Relaxed structures: Pbca HfO2(010) on P-421m BaSe3(001)

2 cells of HfO2(010) on 1 of BaSe3(001), with [101] along [100]; the film is strained by +2.6% and −0.9% in the plane and −0.5% along its normal. The learned potential PET-MAD placed the film on the substrate, for up to three pairs of terminations. DFT then relaxed up to 6 Å on each side of the interface, with the rest of the substrate held and the rest of the film rigid, and the same atoms of each slab alone.

The interface (12 Ba, 32 Hf, 64 O and 36 Se atoms), relaxed in r2SCAN+rVV10:
144
Lattice="7.3075 0 0 0 7.3075 0 0 0 60.48" pbc="T T F"
Se 5.935 2.296 7.766
Se 1.35 5.029 7.776
Se 7.296 3.659 9.155
Ba 7.306 0.019 9.69
Ba 3.65 3.667 9.687
Se 3.659 0.01 10.54
Se 2.22 1.436 11.776
Se 5.088 5.875 11.768
Se 5.886 2.237 11.942
Se 1.414 5.074 11.939
Se 0 3.654 13.244
Ba 0 0 13.968
Ba 3.654 3.654 13.968
Se 3.654 0 14.692
Se 2.256 1.397 16.024
Se 5.051 5.91 16.024
Se 5.91 2.256 16.14
Se 1.397 5.051 16.14
Se 0 3.654 17.472
Ba 0 0 18.197
Ba 3.654 3.654 18.197
Se 3.654 0 18.921
Se 2.256 1.397 20.253
Se 5.051 5.91 20.253
Se 5.91 2.256 20.369
Se 1.397 5.051 20.369
Se 0 3.654 21.701
Ba 0 0 22.425
Ba 3.654 3.654 22.425
Se 3.654 0 23.15
Se 2.256 1.397 24.481
Se 5.051 5.91 24.481
Se 5.91 2.256 24.598
Se 1.397 5.051 24.598
Se 0 3.654 25.929
Ba 0 0 26.654
Ba 3.654 3.654 26.654
Se 3.653 0.004 27.283
Se 5.036 5.904 28.643
Se 2.253 1.387 28.653
Se 5.921 2.269 28.792
Se 1.406 5.064 28.855
Se 7.303 3.651 30.124
Se 3.732 0.123 30.968
Ba 3.61 3.568 31.008
Ba 7.186 7.237 30.994
Se 2.218 1.126 32.51
Se 4.743 5.954 32.553
O 2.416 4.297 33.305
O 0.603 6.025 33.316
O 4.685 2.931 33.442
O 6.698 1.074 33.467
Hf 2.345 6.065 34.237
Hf 2.978 2.877 34.569
Hf 6.502 6.692 34.577
Hf 6.216 2.607 34.664
O 2.685 0.887 35.442
O 0.944 2.825 35.404
O 6.32 4.584 35.392
O 4.612 6.498 35.489
O 2.737 4.617 35.83
O 0.9 6.445 35.836
O 6.359 0.966 35.998
O 4.564 2.765 35.994
Hf 4.365 0.783 36.843
Hf 1.059 1.095 36.808
Hf 0.749 4.489 36.81
Hf 4.67 4.788 36.817
O 2.718 1.839 37.789
O 0.008 2.79 37.761
O 6.399 5.499 37.76
O 3.66 6.403 37.805
O 0.906 0.004 38.533
O 1.836 4.598 38.529
O 5.469 0.946 38.578
O 4.55 3.696 38.565
Hf 6.234 2.656 39.506
Hf 2.844 2.924 39.506
Hf 2.58 6.31 39.506
Hf 6.497 6.578 39.506
O 2.782 0.981 40.412
O 0.868 2.722 40.412
O 6.436 4.635 40.412
O 4.521 6.376 40.412
O 6.426 0.99 40.881
O 4.512 2.732 40.88
O 2.772 4.644 40.881
O 0.858 6.386 40.88
Hf 4.451 0.791 41.788
Hf 1.061 1.054 41.786
Hf 0.797 4.444 41.788
Hf 4.715 4.708 41.786
O 2.739 0.026 42.727
O 1.82 2.762 42.731
O 6.393 3.68 42.727
O 5.474 6.416 42.731
O 7.3 0.937 43.521
O 4.564 1.855 43.524
O 3.646 4.591 43.521
O 0.91 5.509 43.524
Hf 6.28 2.614 44.463
Hf 2.889 2.882 44.465
Hf 2.626 6.268 44.463
Hf 6.543 6.535 44.465
O 2.685 0.905 45.37
O 0.947 2.818 45.37
O 6.339 4.558 45.37
O 4.6 6.472 45.37
O 6.351 0.894 45.839
O 4.61 2.807 45.839
O 2.697 4.548 45.839
O 0.956 6.46 45.839
Hf 4.407 0.832 46.743
Hf 1.018 1.096 46.745
Hf 0.754 4.486 46.743
Hf 4.672 4.749 46.745
O 2.731 1.866 47.686
O 7.29 2.771 47.685
O 6.385 5.52 47.686
O 3.636 6.425 47.685
O 0.916 0.005 48.489
O 5.498 0.933 48.488
O 4.569 3.659 48.489
O 1.844 4.587 48.488
Hf 6.215 2.61 49.436
Hf 2.893 2.942 49.435
Hf 2.562 6.264 49.436
Hf 6.547 6.596 49.435
O 2.723 0.977 50.252
O 0.872 2.783 50.253
O 6.377 4.631 50.252
O 4.526 6.436 50.253
O 6.48 0.983 50.89
O 4.518 2.678 50.888
O 2.826 4.637 50.89
O 0.864 6.331 50.888
Hf 4.38 0.636 51.674
Hf 1.213 1.124 51.673
Hf 0.726 4.29 51.674
Hf 4.867 4.778 51.673
O 2.721 0.379 52.707
O 1.465 2.781 52.711
O 6.374 4.032 52.707
O 5.119 6.435 52.711

The strained slab of Pbca HfO2(010) alone (32 Hf and 64 O atoms), relaxed in r2SCAN+rVV10:
96
Lattice="7.3075 0 0 0 7.3075 0 0 0 33.6" pbc="T T F"
O 6.998 0.97 7.25
O 4.537 2.163 7.249
O 3.345 4.624 7.25
O 0.883 5.816 7.249
Hf 6.198 2.475 8.252
Hf 3.033 2.963 8.252
Hf 2.544 6.129 8.252
Hf 6.686 6.617 8.252
O 2.684 0.856 9.054
O 0.998 2.824 9.054
O 6.338 4.509 9.054
O 4.652 6.477 9.054
O 6.346 0.963 9.679
O 4.544 2.816 9.679
O 2.692 4.617 9.679
O 0.891 6.469 9.679
Hf 4.386 0.795 10.493
Hf 1.059 1.121 10.493
Hf 0.732 4.449 10.493
Hf 4.713 4.775 10.493
O 2.735 1.845 11.442
O 0.01 2.773 11.443
O 6.388 5.498 11.442
O 3.664 6.427 11.443
O 0.896 0.052 12.245
O 5.455 0.958 12.245
O 4.55 3.706 12.245
O 1.802 4.612 12.244
Hf 6.233 2.663 13.181
Hf 2.842 2.931 13.18
Hf 2.579 6.317 13.181
Hf 6.496 6.585 13.18
O 2.781 0.987 14.086
O 0.866 2.729 14.087
O 6.435 4.641 14.086
O 4.52 6.383 14.087
O 6.425 0.996 14.555
O 4.511 2.739 14.555
O 2.771 4.65 14.555
O 0.857 6.393 14.555
Hf 4.45 0.797 15.463
Hf 1.06 1.061 15.46
Hf 0.796 4.451 15.463
Hf 4.713 4.715 15.46
O 2.737 0.033 16.401
O 1.819 2.768 16.405
O 6.391 3.686 16.401
O 5.473 6.422 16.405
O 7.298 0.943 17.195
O 4.563 1.861 17.198
O 3.645 4.597 17.195
O 0.909 5.515 17.198
Hf 6.279 2.621 18.137
Hf 2.888 2.888 18.139
Hf 2.625 6.275 18.137
Hf 6.541 6.542 18.139
O 2.684 0.911 19.044
O 0.945 2.825 19.044
O 6.338 4.565 19.044
O 4.599 6.479 19.044
O 6.35 0.901 19.513
O 4.609 2.813 19.514
O 2.696 4.554 19.513
O 0.955 6.467 19.514
Hf 4.406 0.838 20.418
Hf 1.017 1.102 20.419
Hf 0.752 4.492 20.418
Hf 4.67 4.756 20.419
O 2.73 1.872 21.36
O 7.288 2.778 21.359
O 6.384 5.526 21.36
O 3.635 6.432 21.359
O 0.914 0.012 22.164
O 5.497 0.94 22.163
O 4.568 3.666 22.164
O 1.843 4.594 22.163
Hf 6.214 2.617 23.11
Hf 2.892 2.948 23.109
Hf 2.56 6.271 23.11
Hf 6.546 6.602 23.109
O 2.722 0.984 23.926
O 0.871 2.789 23.928
O 6.375 4.637 23.926
O 4.525 6.443 23.928
O 6.479 0.99 24.564
O 4.517 2.684 24.563
O 2.825 4.644 24.564
O 0.863 6.338 24.563
Hf 4.379 0.643 25.348
Hf 1.212 1.13 25.347
Hf 0.725 4.296 25.348
Hf 4.866 4.784 25.347
O 2.719 0.385 26.381
O 1.464 2.788 26.385
O 6.373 4.039 26.381
O 5.118 6.441 26.385
